Relaxed point defects in Hg2LiGaTe4 (I-4)

Each is one defect in a periodic cell, named by the atoms that it adds and removes. Nearby atoms may have rearranged, and its site needn't be the most stable one. Unless it was free, the lattice is the bulk crystal's, which may come from another functional.

One Hg vacancy (Ga8Hg15Li8Te32), relaxed in r2SCAN+rVV10:
63
Lattice="-12.6345 0 0 0 -12.6345 0 18.9518 18.9518 12.7248" pbc="T T T"
Hg -6.481 -6.341 0.03
Ga -3.137 -3.17 0.044
Hg -6.16 -0.078 0.011
Ga -9.382 -3.019 0.217
Te -11.006 0.999 0.766
Te -1.63 -1.501 1.302
Te -8.214 -8.121 1.501
Te -1.62 -7.912 1.451
Te -4.614 -4.774 1.546
Te -4.565 1.655 1.601
Te 1.721 -4.563 1.686
Te -7.846 -1.579 1.743
Li -3.146 -0.148 3.033
Li 3.05 0.048 3.018
Li -3.129 -6.386 3.112
Li 3.132 -6.355 3.111
Hg -0.328 -3.037 3.15
Hg -6.377 3.134 3.154
Hg -6.137 -3.227 3.313
Hg -0.427 3.405 3.54
Te 1.487 -1.439 4.718
Te -4.808 4.868 4.746
Te -1.615 -4.909 4.811
Te 4.796 -4.945 4.76
Te -1.629 1.298 4.81
Te 4.7 1.407 4.773
Te 1.565 4.856 4.823
Te -4.718 -1.387 4.885
Hg 3.139 -3.166 6.23
Hg 9.345 3.08 6.327
Ga 0.053 -0.016 6.382
Ga 6.251 0.005 6.383
Ga -0.026 6.309 6.354
Ga 6.319 6.284 6.38
Hg 3.21 3.121 6.462
Hg 9.47 9.45 6.473
Te 11.169 4.683 7.87
Te 1.43 7.863 7.864
Te 4.84 11.044 7.906
Te 1.425 1.54 7.984
Te 7.614 1.618 8.01
Te 4.847 4.835 7.987
Te 7.711 7.838 7.997
Te 11.198 11.146 7.97
Li 12.806 9.615 9.449
Hg 9.66 6.403 9.464
Hg 9.389 12.669 9.527
Li 12.566 3.127 9.582
Hg 3.13 6.49 9.641
Li 6.14 9.395 9.617
Hg 3.245 12.662 9.573
Li 6.318 3.431 9.745
Te 11.324 8.032 11.01
Te 14.283 4.509 11.095
Te 7.954 10.809 11.08
Te 14.262 11.006 11.205
Te 4.79 14.365 11.193
Te 10.876 14.437 11.21
Te 4.737 7.905 11.341
Te 8.114 5.198 11.668
Ga 9.557 9.222 12.487
Ga 15.808 9.452 12.664
Hg 6.592 12.705 12.691
